Relaxed structures: Pm-3m TbZn(100) on Pm-3m LaCd(100)

5 cells of TbZn(100) on 4 of LaCd(100), with [02-1] along [010]; the film is strained by −1.5% and −1.5% in the plane and +1.5% along its normal. The learned potential PET-MAD placed the film on the substrate, for up to three pairs of terminations. DFT then relaxed up to 6 Å on each side of the interface, with the rest of the substrate held and the rest of the film rigid, and the same atoms of each slab alone.

The interface (12 Cd, 12 La, 20 Tb and 20 Zn atoms), relaxed in r2SCAN+rVV10:
64
Lattice="7.8105 0 0 0 7.8105 0 0 0 38.4" pbc="T T F"
Cd 1.957 1.944 7.128
Cd 5.863 1.944 7.128
Cd 1.957 5.85 7.128
Cd 5.863 5.85 7.128
La 0.003 3.897 8.948
La 3.908 3.897 8.948
La 0.003 7.803 8.948
La 3.908 7.803 8.948
Cd 1.96 1.954 10.906
Cd 5.865 1.954 10.906
Cd 1.96 5.859 10.906
Cd 5.865 5.859 10.906
La 3.941 0.048 12.883
La 3.871 3.94 12.878
La 7.781 3.863 12.886
La 0.056 7.779 12.891
Cd 5.857 1.952 14.566
Cd 1.968 5.848 14.566
Cd 5.86 5.869 14.822
Cd 1.961 1.969 14.856
La 7.312 0.409 16.932
La 4.418 3.521 16.931
La 0.399 4.427 16.935
La 3.514 7.317 16.929
Zn 5.857 5.877 18.826
Zn 4.713 1.235 19.033
Zn 7.021 2.691 19.035
Zn 2.69 4.725 19.03
Zn 1.235 7.033 19.038
Tb 1.962 1.97 20.183
Tb 6.705 0.315 20.799
Tb 5.026 3.619 20.793
Tb 0.308 5.034 20.793
Tb 3.611 6.713 20.801
Zn 4.218 1.264 22.42
Zn 7.511 2.676 22.419
Zn 2.668 4.226 22.42
Zn 1.254 7.52 22.419
Zn 5.866 5.87 22.555
Tb 6.646 0.406 24.27
Tb 1.96 1.968 24.27
Tb 5.084 3.53 24.27
Tb 0.398 5.092 24.27
Tb 3.522 6.654 24.27
Zn 4.303 1.187 26.07
Zn 7.428 2.749 26.07
Zn 2.741 4.311 26.07
Zn 5.865 5.873 26.07
Zn 1.179 7.435 26.07
Tb 6.646 0.404 27.856
Tb 1.96 1.966 27.856
Tb 5.084 3.528 27.856
Tb 0.398 5.09 27.856
Tb 3.522 6.652 27.856
Zn 4.303 1.185 29.719
Zn 7.428 2.747 29.719
Zn 2.741 4.309 29.719
Zn 5.865 5.871 29.719
Zn 1.179 7.433 29.719
Tb 6.646 0.398 31.395
Tb 1.959 1.96 31.395
Tb 5.084 3.522 31.395
Tb 0.397 5.084 31.395
Tb 3.522 6.646 31.395

The strained slab of Pm-3m TbZn(100) alone (20 Tb and 20 Zn atoms), relaxed in r2SCAN+rVV10:
40
Lattice="7.8105 0 0 0 7.8105 0 0 0 25.6" pbc="T T F"
Zn 4.309 1.189 6.537
Zn 7.426 2.75 6.539
Zn 2.738 4.311 6.537
Zn 5.872 5.876 6.54
Zn 1.172 7.431 6.539
Tb 6.646 0.408 8.262
Tb 1.961 1.966 8.258
Tb 5.083 3.533 8.259
Tb 0.399 5.09 8.262
Tb 3.522 6.655 8.256
Zn 4.303 1.187 10.085
Zn 7.428 2.75 10.086
Zn 2.741 4.312 10.085
Zn 5.865 5.875 10.085
Zn 1.18 7.436 10.085
Tb 6.646 0.407 11.878
Tb 1.96 1.969 11.878
Tb 5.084 3.531 11.878
Tb 0.398 5.093 11.878
Tb 3.522 6.655 11.878
Zn 4.303 1.188 13.677
Zn 7.427 2.75 13.677
Zn 2.741 4.312 13.677
Zn 5.865 5.874 13.677
Zn 1.179 7.436 13.677
Tb 6.646 0.405 15.463
Tb 1.96 1.967 15.463
Tb 5.084 3.529 15.463
Tb 0.398 5.091 15.463
Tb 3.522 6.654 15.463
Zn 4.303 1.186 17.327
Zn 7.427 2.748 17.327
Zn 2.741 4.31 17.327
Zn 5.865 5.872 17.327
Zn 1.179 7.434 17.327
Tb 6.646 0.399 19.003
Tb 1.959 1.961 19.003
Tb 5.083 3.523 19.003
Tb 0.397 5.085 19.003
Tb 3.521 6.648 19.003

The interface (12 Cd, 12 La, 20 Tb and 20 Zn atoms), relaxed in r2SCAN+rVV10:
64
Lattice="7.8105 0 0 0 7.8105 0 0 0 38.4" pbc="T T F"
La 0.001 3.9 7.574
La 3.906 3.9 7.574
La 0.001 7.806 7.574
La 3.906 7.806 7.574
Cd 1.954 1.95 9.325
Cd 5.86 1.95 9.325
Cd 1.954 5.855 9.325
Cd 5.86 5.855 9.325
La 3.904 0.002 11.344
La 7.809 0.002 11.344
La 3.904 3.907 11.344
La 7.809 3.907 11.344
Cd 1.653 6.113 13.44
Cd 6.139 6.138 13.45
Cd 6.152 1.648 13.483
Cd 1.657 1.654 13.475
La 3.9 3.897 14.479
La 7.793 3.894 15.21
La 3.895 7.78 15.191
La 0.018 7.746 16.182
Cd 2.45 2.176 16.877
Cd 5.595 2.412 16.866
Cd 2.187 5.28 16.932
Cd 5.315 5.601 16.919
Zn 0.336 2.492 18.3
Zn 7.389 5.064 18.341
Zn 2.683 7.398 18.273
Zn 5.254 0.339 18.364
Zn 3.92 3.822 18.404
Tb 0.035 7.679 20.033
Tb 3.115 1.532 20.213
Tb 6.18 3 20.206
Tb 1.612 4.558 20.19
Tb 4.674 6.104 20.186
Zn 5.536 0.608 21.9
Zn 0.717 2.169 21.92
Zn 7.069 5.413 21.893
Zn 2.291 6.958 21.919
Zn 3.909 3.814 22.042
Tb 3.122 1.45 23.685
Tb 6.246 3.012 23.685
Tb 1.56 4.574 23.685
Tb 4.684 6.136 23.685
Tb 7.808 7.698 23.685
Zn 5.465 0.669 25.484
Zn 0.778 2.231 25.484
Zn 3.903 3.793 25.484
Zn 7.027 5.355 25.484
Zn 2.341 6.917 25.484
Tb 3.122 1.448 27.271
Tb 6.246 3.01 27.271
Tb 1.56 4.572 27.271
Tb 4.684 6.134 27.271
Tb 7.808 7.696 27.271
Zn 5.465 0.666 29.134
Zn 0.778 2.228 29.134
Zn 3.903 3.791 29.134
Zn 7.027 5.353 29.134
Zn 2.341 6.915 29.134
Tb 3.121 1.442 30.81
Tb 6.245 3.004 30.81
Tb 1.559 4.566 30.81
Tb 4.683 6.128 30.81
Tb 7.807 7.691 30.81

The interface (12 Cd, 12 La, 20 Tb and 20 Zn atoms), relaxed in r2SCAN+rVV10:
64
Lattice="7.8105 0 0 0 7.8105 0 0 0 38.4" pbc="T T F"
La 0.001 3.9 7.265
La 3.906 3.9 7.265
La 0.001 7.806 7.265
La 3.906 7.806 7.265
Cd 1.954 1.95 9.016
Cd 5.86 1.95 9.016
Cd 1.954 5.855 9.016
Cd 5.86 5.855 9.016
La 3.904 0.002 11.035
La 7.809 0.002 11.035
La 3.904 3.907 11.035
La 7.809 3.907 11.035
Cd 5.4 1.757 13.137
Cd 2.373 2.154 13.118
Cd 2.21 5.648 13.187
Cd 5.572 6.05 13.194
La 0.149 0.194 14.326
La 7.624 3.703 14.342
La 3.609 0 15.455
La 4.143 3.9 15.488
Cd 1.406 5.603 16.271
Cd 6.366 6.115 16.271
Cd 6.222 1.413 16.744
Cd 1.508 2.472 16.769
Tb 0.713 0.103 18.517
Tb 6.973 3.767 18.532
Tb 3.857 1.936 18.884
Tb 2.373 4.947 19.001
Tb 5.27 6.706 18.972
Zn 6.4 1.32 20.431
Zn 1.287 2.504 20.429
Zn 4.776 4.224 20.572
Zn 7.733 5.856 20.576
Zn 2.884 7.461 20.569
Tb 3.834 1.935 22.309
Tb 2.293 4.994 22.328
Tb 5.368 6.683 22.325
Tb 0.685 0.357 22.388
Tb 6.986 3.507 22.366
Zn 6.176 1.152 24.095
Zn 1.49 2.714 24.095
Zn 4.614 4.276 24.095
Zn 7.738 5.838 24.095
Zn 3.052 7.4 24.095
Tb 0.709 0.371 25.895
Tb 3.833 1.933 25.895
Tb 6.957 3.495 25.895
Tb 2.271 5.057 25.895
Tb 5.395 6.619 25.895
Zn 6.179 1.153 27.692
Zn 1.493 2.715 27.692
Zn 4.617 4.277 27.692
Zn 7.741 5.839 27.692
Zn 3.055 7.401 27.692
Tb 0.708 0.365 29.505
Tb 3.832 1.928 29.505
Tb 6.956 3.49 29.505
Tb 2.27 5.052 29.505
Tb 5.394 6.614 29.505
Zn 6.178 1.148 31.166
Zn 1.491 2.71 31.166
Zn 4.615 4.272 31.166
Zn 7.74 5.835 31.166
Zn 3.053 7.397 31.166

The strained slab of Pm-3m TbZn(100) alone (20 Tb and 20 Zn atoms), relaxed in r2SCAN+rVV10:
40
Lattice="7.8105 0 0 0 7.8105 0 0 0 25.6" pbc="T T F"
Tb 0.688 0.363 6.723
Tb 3.812 1.925 6.723
Tb 6.936 3.487 6.723
Tb 2.25 5.049 6.723
Tb 5.374 6.612 6.723
Zn 6.155 1.144 8.365
Zn 1.469 2.706 8.365
Zn 4.593 4.269 8.365
Zn 7.717 5.831 8.365
Zn 3.031 7.393 8.365
Tb 0.688 0.363 10.161
Tb 3.812 1.925 10.161
Tb 6.936 3.487 10.161
Tb 2.25 5.05 10.161
Tb 5.374 6.612 10.161
Zn 6.155 1.144 11.927
Zn 1.469 2.707 11.927
Zn 4.593 4.269 11.927
Zn 7.717 5.831 11.927
Zn 3.031 7.393 11.927
Tb 0.688 0.363 13.727
Tb 3.812 1.925 13.727
Tb 6.936 3.487 13.727
Tb 2.25 5.05 13.727
Tb 5.374 6.612 13.727
Zn 6.158 1.146 15.525
Zn 1.472 2.708 15.525
Zn 4.596 4.27 15.525
Zn 7.72 5.832 15.525
Zn 3.034 7.394 15.525
Tb 0.687 0.358 17.337
Tb 3.811 1.92 17.337
Tb 6.935 3.482 17.337
Tb 2.249 5.045 17.337
Tb 5.373 6.607 17.337
Zn 6.157 1.141 18.999
Zn 1.47 2.703 18.999
Zn 4.594 4.265 18.999
Zn 7.719 5.827 18.999
Zn 3.032 7.389 18.999
